Relaxed surfaces of BaSr3In6Ga2Ge15 (R3)

Miller indices refer to the conventional cell with roughly a = 15.8 Å, c = 19.3 Å. A slab's termination, or an adsorbate's site, needn't be the most stable one. Unless it was free, the lattice is the bulk crystal's, which may come from another functional.

A (21-31) slab (6 Ba, 12 Ga, 90 Ge, 36 In and 18 Sr atoms), relaxed in r2SCAN with the first 65 atoms held:
162
Lattice="11.1685 0 0 -0.112 24.9398 0 0 0 30.5858" pbc="T T F"
Ge 1.201 18.279 12.112
Ge 8.928 21.011 12.427
Ge 11.043 22.392 12.439
In 2.079 20.795 12.456
Ba 5.518 12.457 12.683
Ge 11.032 2.437 12.901
Ge 9.157 4.044 13.102
In 1.956 4.114 13.056
Ge 1.109 6.647 13.204
Sr 5.584 18.014 13.17
Ge 9.775 6.488 13.255
Sr 2.662 0.454 13.423
Ge 3.547 15.325 13.493
Ge 7.568 15.219 13.607
In 2.09 13.145 13.84
In 5.408 22.414 13.81
Ga 8.878 13.046 13.938
In 5.665 2.148 14.017
Sr 0.815 9.895 14.066
Ge 4.183 9.421 14.178
Ge 8.979 17.121 14.243
Ge 2.102 17.21 14.158
In 6.872 9.441 14.308
Ge 7.574 21.038 14.502
Ge 0.03 23.528 14.669
Ge 3.341 21.027 14.803
Ge 3.516 3.384 15.046
Ge 7.764 3.396 15.032
Ge 8.251 7.323 15.095
Ga 5.472 15.192 15.076
In 11.032 1.19 15.249
In 2.786 7.33 15.179
Ge 11.007 13.536 15.176
Ba 11.065 19.934 15.184
Ge 5.437 24.701 15.257
Ge 3.568 11.519 15.381
Ge 7.526 11.689 15.538
In 0.01 16.196 15.486
Ge 3.324 18.716 15.776
In 7.588 18.721 15.899
In 8.998 22.767 15.984
Ge 4.394 5.463 16.132
Ga 1.932 22.676 16.101
Ga 6.93 5.465 16.151
Ge 5.463 12.927 16.218
Ge 5.349 17.328 16.392
Ge 2.176 1.851 16.488
Sr 10.306 5.126 16.457
Ge 8.931 1.915 16.675
Ge 7.449 24.759 16.731
Ge 3.391 24.644 16.759
Sr 8.426 14.656 16.906
In 9.71 8.485 17.023
Ge 1.238 8.294 17.114
Sr 5.558 21.902 17.189
Ge 8.965 11.025 17.428
Ge 11.08 12.406 17.44
In 2.116 10.809 17.457
Ba 5.556 2.471 17.684
Ge 10.957 17.391 17.903
Ge 9.082 18.998 18.103
In 1.881 19.068 18.057
Sr 5.622 8.028 18.171
Ge 1.034 21.601 18.206
Ge 9.7 21.442 18.256
Ge 0.006 12.361 7.684
Ge 0.936 17.119 8.144
In 1.48 14.535 8.243
Ge 7.417 0.36 8.379
Sr 5.543 3.17 8.455
Ge 9.566 13.88 8.548
Sr 2.532 10.19 8.739
Ge 9.91 16.289 8.655
Ge 2.189 2.802 8.807
Ge 4.065 19.567 8.766
Ge 8.019 5.793 9.001
Ge 3.269 0.657 9.137
In 5.551 12.184 9.078
In 2.06 23.291 9.232
Ga 8.602 23.49 9.316
Ge 8.941 1.815 9.486
In 5.826 7.121 9.496
Ge 0.076 8.486 9.486
In 6.547 19.373 9.521
Sr 0.735 20.033 9.483
Ge 3.355 13.567 9.914
Ba 0.13 5.152 10.066
Ge 7.721 13.383 10.072
Ge 8.215 17.353 10.08
Ga 5.484 0.295 10.173
Ge 5.487 9.726 10.227
In 10.923 11.107 10.191
In 2.982 17.525 10.184
Ge 3.608 21.432 10.344
Ge 10.825 23.685 10.317
In 0.348 1.39 10.355
Ge 7.487 21.691 10.512
Ge 3.394 3.821 10.802
In 7.772 3.784 10.838
Ge 3.754 6.263 10.82
In 9.012 7.717 10.824
Ga 1.862 7.898 11.16
Ge 4.386 15.495 11.155
Ga 6.919 15.484 11.152
Ge 5.436 22.932 11.192
Ge 2.113 11.945 11.421
Ge 5.454 2.472 11.453
Ge 7.498 9.732 11.713
Ge 8.857 11.854 11.683
Ge 3.472 9.768 11.791
Sr 10.492 15.099 11.841
In 9.664 18.468 12.027
Sr 8.41 24.488 12.767
Sr 6.118 5.892 12.969
Sr 2.632 15.674 18.391
Ge 3.626 5.353 18.52
Ge 7.581 5.331 18.586
Sr 0.647 24.845 18.692
In 5.485 12.47 18.794
In 2.209 3.121 18.862
Ga 8.763 3.079 18.852
In 5.72 17.149 18.973
Ge 2.277 7.314 19.196
Ge 4.058 24.42 19.238
Ge 9.086 7.129 19.317
In 6.776 24.379 19.35
Ge 7.679 11.01 19.578
Ge 0.024 13.58 19.65
Ge 3.487 10.876 19.773
Ge 10.97 3.18 19.998
Ge 3.483 18.316 20.015
Ga 5.506 5.267 20.149
In 0.204 5.869 20.096
Ba 0.059 9.93 20.069
Ge 7.826 18.291 20.103
Ge 5.77 14.795 20.23
Ge 8.317 22.357 20.174
Ge 4.441 20.574 20.315
In 10.987 16.164 20.385
In 2.566 22.436 20.388
Ge 3.669 1.603 20.51
Ge 7.368 1.766 20.501
Ga 2.298 12.928 20.461
Ga 6.79 20.473 20.614
In 8.85 13.137 20.835
Sr 10.85 19.596 20.788
In 7.463 8.67 20.885
Ge 3.284 8.712 21.086
Ge 5.462 3.046 21.515
Ge 3.519 14.761 21.465
Ge 9.564 1.377 21.558
In 10.157 23.614 21.611
Sr 8.252 4.612 21.692
Ge 5.353 7.321 21.718
Ge 2.219 16.896 21.699
Sr 5.535 12.249 22.04
Ge 8.943 17.023 21.978
Ge 7.432 14.88 22.242
In 1.682 1.045 22.261
Ba 5.491 17.522 22.465
Ge 11.019 3.095 22.639
Ge 1.334 23.324 22.633

A (21-31) slab (6 Ba, 12 Ga, 90 Ge, 36 In and 18 Sr atoms), relaxed in r2SCAN with the first 65 atoms held:
162
Lattice="11.1685 0 0 -0.112 24.9398 0 0 0 30.5858" pbc="T T F"
Ge 1.201 18.279 12.112
Ge 8.928 21.011 12.427
Ge 11.043 22.392 12.439
In 2.079 20.795 12.456
Ba 5.518 12.457 12.683
Ge 11.032 2.437 12.901
Ge 9.157 4.044 13.102
In 1.956 4.114 13.056
Ge 1.109 6.647 13.204
Sr 5.584 18.014 13.17
Ge 9.775 6.488 13.255
Sr 2.662 0.454 13.423
Ge 3.547 15.325 13.493
Ge 7.568 15.219 13.607
In 2.09 13.145 13.84
In 5.408 22.414 13.81
Ga 8.878 13.046 13.938
In 5.665 2.148 14.017
Sr 0.815 9.895 14.066
Ge 4.183 9.421 14.178
Ge 8.979 17.121 14.243
Ge 2.102 17.21 14.158
In 6.872 9.441 14.308
Ge 7.574 21.038 14.502
Ge 0.03 23.528 14.669
Ge 3.341 21.027 14.803
Ge 3.516 3.384 15.046
Ge 7.764 3.396 15.032
Ge 8.251 7.323 15.095
Ga 5.472 15.192 15.076
In 11.032 1.19 15.249
In 2.786 7.33 15.179
Ge 11.007 13.536 15.176
Ba 11.065 19.934 15.184
Ge 5.437 24.701 15.257
Ge 3.568 11.519 15.381
Ge 7.526 11.689 15.538
In 0.01 16.196 15.486
Ge 3.324 18.716 15.776
In 7.588 18.721 15.899
In 8.998 22.767 15.984
Ge 4.394 5.463 16.132
Ga 1.932 22.676 16.101
Ga 6.93 5.465 16.151
Ge 5.463 12.927 16.218
Ge 5.349 17.328 16.392
Ge 2.176 1.851 16.488
Sr 10.306 5.126 16.457
Ge 8.931 1.915 16.675
Ge 7.449 24.759 16.731
Ge 3.391 24.644 16.759
Sr 8.426 14.656 16.906
In 9.71 8.485 17.023
Ge 1.238 8.294 17.114
Sr 5.558 21.902 17.189
Ge 8.965 11.025 17.428
Ge 11.08 12.406 17.44
In 2.116 10.809 17.457
Ba 5.556 2.471 17.684
Ge 10.957 17.391 17.903
Ge 9.082 18.998 18.103
In 1.881 19.068 18.057
Sr 5.622 8.028 18.171
Ge 1.034 21.601 18.206
Ge 9.7 21.442 18.256
Ge 0.013 12.378 7.717
Ge 0.966 17.128 8.033
In 1.503 14.548 8.245
Ge 7.4 0.339 8.335
Sr 5.555 3.191 8.452
Ge 9.571 13.908 8.57
Sr 2.539 10.249 8.725
Ge 9.946 16.303 8.657
Ge 4.055 19.548 8.742
Ge 2.166 2.785 8.821
Ge 3.28 0.648 9.046
Ge 7.984 5.776 9.04
In 5.564 12.197 8.988
In 2.06 23.282 9.226
Ga 8.596 23.494 9.321
Ge 8.907 1.78 9.493
In 5.814 7.17 9.513
Ge 0.083 8.493 9.482
In 6.545 19.36 9.506
Sr 0.745 19.996 9.459
Ge 3.369 13.564 9.927
Ga 5.467 0.278 10.149
Ba 0.132 5.162 10.058
Ge 7.711 13.382 10.069
Ge 8.228 17.352 10.074
Ge 5.491 9.769 10.232
In 10.928 11.108 10.209
In 2.931 17.483 10.151
Ge 3.611 21.411 10.336
Ge 10.826 23.678 10.32
In 0.309 1.383 10.367
Ge 7.485 21.681 10.508
Ge 3.393 3.805 10.797
Ge 3.749 6.247 10.819
In 9.015 7.719 10.818
In 7.755 3.761 10.857
Ga 1.868 7.899 11.146
Ga 6.922 15.487 11.147
Ge 4.389 15.504 11.16
Ge 5.433 22.918 11.182
Ge 5.437 2.437 11.447
Ge 2.112 11.942 11.435
Ge 7.5 9.736 11.713
Ge 8.855 11.857 11.684
Ge 3.469 9.769 11.791
Sr 10.496 15.085 11.835
In 9.667 18.469 12.027
Sr 8.384 24.436 12.806
Sr 6.146 5.95 12.956
Sr 2.638 15.678 18.396
Ge 3.625 5.354 18.52
Ge 7.579 5.336 18.588
Sr 0.628 24.851 18.684
Ga 8.76 3.085 18.846
In 5.483 12.476 18.794
In 2.216 3.118 18.864
In 5.717 17.155 18.977
Ge 2.273 7.313 19.197
Ge 4.057 24.424 19.239
Ge 9.078 7.14 19.321
In 6.776 24.377 19.35
Ge 7.689 11.034 19.584
Ge 0.035 13.575 19.649
Ge 3.487 10.882 19.769
Ge 10.975 3.191 19.985
Ge 3.483 18.325 20.021
Ga 5.505 5.257 20.149
In 0.195 5.88 20.104
Ba 0.056 9.932 20.07
Ge 7.829 18.286 20.106
Ge 5.744 14.797 20.243
Ge 8.318 22.355 20.174
Ge 4.443 20.577 20.333
In 10.979 16.157 20.379
In 2.558 22.443 20.391
Ge 3.674 1.603 20.513
Ge 7.372 1.766 20.493
Ga 2.301 12.933 20.466
Ga 6.795 20.469 20.624
In 8.859 13.151 20.84
Sr 10.885 19.564 20.785
In 7.452 8.688 20.875
Ge 3.272 8.719 21.09
Ge 9.592 1.375 21.508
Ge 5.47 3.042 21.529
Ge 3.503 14.77 21.491
In 10.169 23.597 21.615
Sr 8.255 4.598 21.694
Ge 5.347 7.331 21.692
Ge 2.206 16.908 21.698
Sr 5.523 12.243 22.039
Ge 8.939 17.013 21.98
Ge 7.423 14.878 22.238
In 1.692 1.032 22.267
Ba 5.487 17.522 22.472
Ge 11.026 3.084 22.63
Ge 1.339 23.31 22.661

A (10-10) slab (6 Ba, 12 Ga, 90 Ge, 36 In and 18 Sr atoms), relaxed in r2SCAN with the first 58 atoms held:
162
Lattice="15.821 0 0 0 19.2796 0 0 0 29.3856" pbc="T T F"
In 3.993 8.099 12.167
In 13.286 15.594 12.296
Ge 2.38 5.934 12.351
Sr 3.307 18.003 12.467
Ge 3.385 14.167 12.863
In 12.445 4.336 12.995
In 6.007 14.525 13.115
Ge 9.883 4.982 13.153
In 8.789 10.763 13.236
In 7.771 18.049 13.244
Ge 6.914 1.314 13.294
Ge 7.769 8.324 13.302
Ge 2.951 1.897 13.6
Sr 6.61 5.15 13.56
In 2.999 11.622 13.631
Ge 13.012 1.897 13.845
In 12.961 11.622 13.872
Sr 10.034 13.96 13.926
Ge 14.378 5.934 13.976
In 1.472 15.594 14.137
Ge 10.346 18.083 14.127
Ga 1.003 0.483 14.257
In 8.973 2.74 14.314
Ge 5.488 8.375 14.327
Ge 15.112 10.106 14.35
Ge 6.973 12.36 14.42
In 2.498 4.336 14.516
Ge 13.433 14.167 14.59
Ga 9.312 6.909 14.66
Sr 13.815 18.003 14.72
Ge 4.954 1.094 14.795
Ge 5.118 10.774 14.942
Ge 6.282 16.533 14.869
Ge 10.976 1.094 14.983
Ge 10.766 10.774 15.051
Sr 1.278 7.533 15.25
Ge 15.04 1.948 15.308
Ge 15.758 4.348 15.321
Ge 0.948 11.656 15.419
In 13.731 8.099 15.465
Ge 15.712 13.947 15.537
Ge 2.022 17.835 15.505
Ge 11.113 8.375 15.68
Ge 4.528 18.083 15.769
Sr 4.509 13.96 16.139
Ge 10.248 16.533 16.096
Ga 5.506 6.909 16.397
Ge 7.91 3.611 16.627
Ge 7.91 6.063 16.627
Ba 7.91 9.624 16.627
Ge 7.91 13.192 16.627
Ga 7.91 15.728 16.627
Ba 7.91 19.264 16.627
Ge 3.916 4.982 16.656
In 11.904 14.525 16.734
In 5.375 2.74 16.863
Ge 10.291 12.36 16.919
Sr 11.217 5.15 17.034
Ge 11.042 8.04 7.842
Sr 11.995 11.541 8.246
Ge 14.688 14.276 8.395
Ge 11.004 14.663 8.647
Ge 15.628 1.723 8.653
In 0.717 4.186 8.774
In 0.067 11.954 8.802
Ge 2.194 17.705 8.807
Ge 5.288 14.093 8.941
In 4.593 16.679 8.858
In 13.396 8.135 8.98
In 10.812 5.776 9.269
Ge 2.582 11.35 9.446
Sr 14.569 17.686 9.358
Ge 7.399 3.628 9.541
Ge 6.244 18.645 9.526
Sr 2.137 7.751 9.563
In 5.38 5.365 9.664
In 1.101 15.408 9.688
Ge 13.576 2.062 9.82
Ge 14.814 6.025 9.778
In 9.54 9.068 9.78
Ge 5.507 8.035 9.864
Ga 1.468 0.415 10.089
Ga 9.215 13.707 10.066
In 10.313 16.708 10.126
Ge 12.913 14.017 10.164
Ge 12.936 4.434 10.279
Ge 14.25 10.242 10.3
Ge 3.137 13.767 10.335
Ge 2.894 4.415 10.379
Ge 7.041 14.74 10.661
Ge 7.728 17.179 10.718
In 5.864 1.764 10.825
Sr 5.375 11.335 10.842
Ge 8.74 5.263 10.896
Ge 9.943 11.476 10.922
Ge 7.687 7.559 10.969
Sr 9.188 0.961 11.121
Ge 3.206 2.003 11.09
Ge 12.455 11.716 11.268
Ge 2.234 10.124 11.612
Ga 13.405 0.501 11.813
Ge 15.764 6.748 12.006
Ga 15.776 9.277 12.081
Ba 0.075 12.904 12.13
Ge 0.008 16.436 12.066
Ge 11.798 17.85 12.066
Ge 15.812 18.906 12.081
Ba 0.052 3.172 12.176
Sr 12.286 8.184 12.446
Ge 11.261 1.278 17.435
In 13.875 1.673 17.642
In 4.542 10.784 17.592
Ge 1.974 11.392 17.696
Sr 14.52 11.407 17.724
In 0.78 17.078 17.713
In 15.618 5.256 17.785
Ge 14.824 7.873 17.93
Ge 15.555 14.665 17.882
Sr 1.984 0.867 17.977
Ge 10.857 8.378 18.201
In 10.96 17.973 18.305
Ge 4.969 8.312 18.431
In 4.987 18.113 18.477
Ge 6.544 12.286 18.611
Ge 2.412 5.295 18.678
In 9.393 2.738 18.76
Ge 14.749 18.668 18.824
Ga 8.948 6.846 18.886
Ge 13.281 14.873 18.944
Ge 7.133 16.556 18.907
In 1.26 9.153 18.959
Ge 5.527 1.39 19.228
In 10.491 10.863 19.168
Ga 1.372 13.289 19.185
Ge 3.222 14.917 19.22
Sr 5.605 5.183 19.42
Ge 14.164 3.731 19.479
Ge 12.863 7.727 19.478
Sr 9.414 14.214 19.516
Ge 2.735 17.312 19.579
Ge 7.088 8.333 19.736
Ge 7.888 10.564 19.813
Ge 7.85 0.881 19.854
Ge 3.137 7.427 19.871
In 5.673 14.509 19.869
Ge 12.374 5.325 20.016
Ge 12.993 17.185 19.954
Ge 8.806 17.962 20.045
Ge 10.017 4.923 20.176
Sr 12.481 0.966 20.502
Ga 0.485 2.821 20.499
Ga 13.224 13.079 20.704
Ge 0.039 0.438 20.824
Ge 2.611 4.063 20.922
In 3.482 1.511 21.031
Ba 0.139 6.516 20.984
Ge 15.646 12.478 20.973
Ge 15.591 10.147 21.069
Ba 0.116 15.967 21.054
In 12.924 9.897 21.227
Ge 11.229 11.935 21.566
Ge 2.11 18.58 21.696

A (11-23) slab (6 Ba, 12 Ga, 90 Ge, 36 In and 18 Sr atoms), relaxed in r2SCAN with the first 69 atoms held:
162
Lattice="11.1685 0 0 0.0373 25.0068 0 0 0 30.6986" pbc="T T F"
Ge 4.257 21.016 12.349
In 6.947 20.886 12.369
Sr 8.501 3.285 12.602
Ge 3.54 23.437 12.613
Ge 7.598 23.465 12.729
Ge 5.586 24.939 12.667
Sr 0.889 21.13 12.823
Ba 11.177 15.01 12.888
Sr 10.344 8.736 13.047
Ga 5.547 5.116 13.134
Ge 7.642 6.585 13.158
Ge 3.622 6.699 13.264
Sr 2.662 1.767 13.356
Ga 6.967 9.043 13.385
Ge 4.431 9.062 13.383
In 2.19 17.74 13.743
Ge 3.453 15.394 13.981
Ge 7.686 15.694 13.991
Ge 9.04 17.769 13.959
In 0.085 4.708 14.138
In 11.069 24.95 14.096
Ge 9.812 11.941 14.403
Ge 3.643 19.818 14.45
Ge 1.146 11.991 14.561
Ge 7.601 19.661 14.62
Ge 8.968 23.525 14.825
Ge 2.214 23.712 14.759
Sr 5.67 13.008 14.86
In 5.665 1.177 15.052
Ge 9.053 5.953 15.061
Ge 2.176 6.038 15.15
In 2.823 10.018 15.248
Ge 8.288 10.102 15.241
Ge 11.032 2.293 15.338
Ge 5.424 3.804 15.272
Ge 11.155 17.76 15.34
In 5.52 16.389 15.366
Ba 5.593 22.517 15.382
Ga 2.044 14.098 15.632
In 9.11 14.215 15.723
Ge 5.537 18.983 15.859
Sr 5.659 7.027 15.952
Ga 8.953 21.264 15.973
In 2.164 21.362 16.073
Ge 1.276 8.086 16.215
Ge 3.516 0.151 16.29
Ge 7.764 0.165 16.302
In 9.747 8.177 16.407
Ge 0.142 15.532 16.482
Ge 11.082 20.026 16.466
In 7.662 4.3 16.665
Ge 3.399 4.423 16.66
Ge 9.157 2.096 16.946
In 1.956 2.142 17.016
Ge 4.22 11.024 17.337
In 6.91 10.894 17.357
Ge 3.503 13.444 17.601
Sr 8.501 18.299 17.59
Ge 7.561 13.472 17.717
Ge 5.549 14.946 17.655
Sr 0.852 11.137 17.811
Ba 11.14 5.017 17.876
Sr 10.344 23.75 18.034
Ga 5.547 20.13 18.122
Ge 7.642 21.599 18.146
Sr 2.662 16.782 18.344
Ge 3.622 21.713 18.252
Ge 4.431 24.076 18.371
Ga 6.967 24.057 18.373
Ge 8.024 16.456 7.648
Ge 3.349 16.724 7.714
Ba 0.087 24.933 8.153
Ga 5.643 15.918 8.371
Sr 10.866 18.122 8.44
Ga 7.102 18.58 8.617
Ge 3.504 0.044 8.702
Ge 7.763 0.451 8.694
Ge 4.707 18.612 8.748
Sr 2.822 12.507 9.066
In 2.562 2.449 9.185
Ge 2.757 8.758 9.347
Ge 8.809 2.521 9.379
In 11.143 14.603 9.36
Ge 7.657 4.594 9.646
Ge 3.735 4.699 9.633
In 0.254 9.548 9.6
Ge 1.234 21.917 9.621
Ge 9.05 8.455 9.738
Ge 2.266 16.046 9.907
Ge 8.971 15.981 9.947
Sr 5.701 22.917 9.905
Ge 10.077 21.879 10.025
In 5.549 1.247 10.207
Ge 0.02 2.764 10.227
In 2.951 19.919 10.203
Ge 8.348 20.112 10.175
Ba 5.723 7.395 10.331
Ge 5.454 14.177 10.254
Ge 11.092 12.132 10.351
In 5.836 11.51 10.534
Ga 2.162 24.115 10.616
In 9.121 24.317 10.777
In 2.196 6.519 10.927
Ge 5.604 3.826 10.961
Ga 9.024 6.259 10.99
Ge 1.309 18.012 11.217
Ge 3.593 10.147 11.265
Ge 7.929 10.07 11.276
Ge 0.018 5.002 11.438
In 9.717 18.156 11.442
Ge 0.195 0.574 11.492
In 7.713 14.352 11.649
Ge 3.398 14.491 11.635
Ge 9.194 12.104 11.934
Sr 5.375 17.323 11.852
In 1.995 12.11 12.116
In 2.202 7.781 18.71
Sr 5.007 2.436 18.895
Ge 7.66 5.739 18.924
Ge 9.104 7.756 18.893
Ge 3.448 5.443 18.962
In 11.079 14.894 19.107
In 0.052 19.729 19.215
Ge 9.824 1.888 19.366
Ge 3.771 9.762 19.481
Ge 1.186 1.991 19.558
Ge 7.547 9.567 19.551
Ge 8.939 13.517 19.796
Ge 2.242 13.686 19.811
Ge 5.107 18.722 20.149
Ge 8.993 21.039 20.142
In 5.651 16.069 20.168
Ge 2.216 20.942 20.193
Ge 8.216 0.145 20.295
In 5.497 6.489 20.295
Ge 0.05 7.681 20.334
Ge 11.189 17.269 20.317
Ga 9.287 11.13 20.356
Ba 5.617 12.494 20.446
In 2.785 24.974 20.417
Ga 2.015 4.22 20.618
In 8.955 4.169 20.64
Ge 1.08 23.056 20.627
Sr 5.597 22.057 20.771
In 1.977 11.184 20.93
Ge 5.624 9.082 21.109
In 7.545 19.08 21.198
Ge 9.024 16.928 21.298
Ge 7.783 14.9 21.54
Ge 3.537 14.96 21.541
In 9.819 23.239 21.478
Ge 10.963 9.892 21.576
Ge 0.055 5.553 21.7
In 2.39 17.393 21.786
Sr 8.41 7.3 21.942
Ge 3.616 19.789 21.951
Ge 3.877 3.291 22.131
Ge 6.017 4.567 22.229
Ge 4.347 0.971 22.252
In 6.953 1.441 22.293
Sr 11.119 2.538 22.419
Ge 8.05 3.668 23.237

A (11-23) slab (6 Ba, 12 Ga, 90 Ge, 36 In and 18 Sr atoms), relaxed in r2SCAN with the first 69 atoms held:
162
Lattice="11.1685 0 0 0.0373 25.0068 0 0 0 30.6986" pbc="T T F"
Ge 4.257 21.016 12.349
In 6.947 20.886 12.369
Sr 8.501 3.285 12.602
Ge 3.54 23.437 12.613
Ge 7.598 23.465 12.729
Ge 5.586 24.939 12.667
Sr 0.889 21.13 12.823
Ba 11.177 15.01 12.888
Sr 10.344 8.736 13.047
Ga 5.547 5.116 13.134
Ge 7.642 6.585 13.158
Ge 3.622 6.699 13.264
Sr 2.662 1.767 13.356
Ga 6.967 9.043 13.385
Ge 4.431 9.062 13.383
In 2.19 17.74 13.743
Ge 3.453 15.394 13.981
Ge 7.686 15.694 13.991
Ge 9.04 17.769 13.959
In 0.085 4.708 14.138
In 11.069 24.95 14.096
Ge 9.812 11.941 14.403
Ge 3.643 19.818 14.45
Ge 1.146 11.991 14.561
Ge 7.601 19.661 14.62
Ge 8.968 23.525 14.825
Ge 2.214 23.712 14.759
Sr 5.67 13.008 14.86
In 5.665 1.177 15.052
Ge 9.053 5.953 15.061
Ge 2.176 6.038 15.15
In 2.823 10.018 15.248
Ge 8.288 10.102 15.241
Ge 11.032 2.293 15.338
Ge 5.424 3.804 15.272
Ge 11.155 17.76 15.34
In 5.52 16.389 15.366
Ba 5.593 22.517 15.382
Ga 2.044 14.098 15.632
In 9.11 14.215 15.723
Ge 5.537 18.983 15.859
Sr 5.659 7.027 15.952
Ga 8.953 21.264 15.973
In 2.164 21.362 16.073
Ge 1.276 8.086 16.215
Ge 3.516 0.151 16.29
Ge 7.764 0.165 16.302
In 9.747 8.177 16.407
Ge 0.142 15.532 16.482
Ge 11.082 20.026 16.466
In 7.662 4.3 16.665
Ge 3.399 4.423 16.66
Ge 9.157 2.096 16.946
In 1.956 2.142 17.016
Ge 4.22 11.024 17.337
In 6.91 10.894 17.357
Ge 3.503 13.444 17.601
Sr 8.501 18.299 17.59
Ge 7.561 13.472 17.717
Ge 5.549 14.946 17.655
Sr 0.852 11.137 17.811
Ba 11.14 5.017 17.876
Sr 10.344 23.75 18.034
Ga 5.547 20.13 18.122
Ge 7.642 21.599 18.146
Sr 2.662 16.782 18.344
Ge 3.622 21.713 18.252
Ge 4.431 24.076 18.371
Ga 6.967 24.057 18.373
Ge 8.061 16.459 7.663
Ge 3.417 16.76 7.758
Ba 0.08 24.938 8.154
Ga 5.684 15.89 8.339
Sr 10.793 18.218 8.454
Ge 4.72 18.751 8.602
Ge 3.509 0.043 8.7
Ge 7.76 0.457 8.696
Ga 7.111 18.533 8.706
Sr 2.821 12.373 9.077
In 2.546 2.441 9.167
Ge 2.786 8.751 9.32
Ge 8.817 2.524 9.389
In 11.181 14.592 9.359
Ge 7.666 4.607 9.627
In 0.271 9.511 9.609
Ge 1.243 21.929 9.614
Ge 3.688 4.686 9.722
Ge 9.062 8.441 9.744
Ge 2.275 16.046 9.921
Sr 5.695 22.902 9.889
Ge 9.008 15.971 9.959
Ge 10.091 21.887 10.029
In 5.547 1.247 10.204
Ge 0.017 2.759 10.244
Ge 5.456 14.143 10.235
In 2.97 19.941 10.175
Ge 8.366 20.12 10.19
Ba 5.743 7.405 10.316
Ge 11.092 12.113 10.344
In 5.842 11.482 10.535
Ga 2.163 24.122 10.618
In 9.117 24.315 10.776
Ge 5.625 3.837 10.946
In 2.173 6.561 10.938
Ga 9.029 6.255 10.999
Ge 1.334 18.025 11.203
Ge 3.601 10.14 11.271
Ge 7.935 10.072 11.273
Ge 0.019 5.002 11.445
Ge 0.193 0.567 11.493
In 9.733 18.153 11.46
In 7.71 14.353 11.646
Ge 3.399 14.456 11.632
Sr 5.215 17.294 11.728
Ge 9.198 12.102 11.938
In 1.985 12.09 12.121
In 2.202 7.778 18.711
Sr 5.059 2.423 18.876
Ge 7.657 5.739 18.923
Ge 9.11 7.75 18.894
Ge 3.45 5.438 18.959
In 11.079 14.889 19.106
In 0.046 19.734 19.219
Ge 9.822 1.889 19.364
Ge 1.177 1.99 19.548
Ge 7.552 9.563 19.544
Ge 3.769 9.765 19.48
Ge 8.935 13.523 19.803
Ge 2.24 13.692 19.812
Ge 8.992 21.047 20.139
In 5.643 16.067 20.177
Ge 5.117 18.725 20.154
Ge 2.208 20.957 20.193
Ge 8.206 0.157 20.291
In 5.492 6.496 20.29
Ge 0.052 7.673 20.339
Ge 11.184 17.269 20.311
Ga 9.283 11.133 20.35
In 2.791 24.986 20.42
Ba 5.623 12.492 20.452
Ga 2.023 4.203 20.613
In 8.949 4.166 20.642
Ge 1.078 23.071 20.644
Sr 5.59 22.055 20.779
In 1.978 11.194 20.925
Ge 5.625 9.084 21.101
In 7.557 19.083 21.207
Ge 9.017 16.918 21.285
In 9.81 23.247 21.473
Ge 10.966 9.894 21.564
Ge 3.539 14.94 21.567
Ge 7.776 14.894 21.56
Ge 0.062 5.544 21.707
In 2.39 17.371 21.778
Sr 8.4 7.308 21.939
Ge 3.604 19.777 21.937
Ge 3.912 3.231 22.075
Ge 6.024 4.567 22.216
Ge 4.345 0.908 22.318
In 6.946 1.44 22.306
Sr 11.113 2.518 22.414
Ge 8.049 3.667 23.243
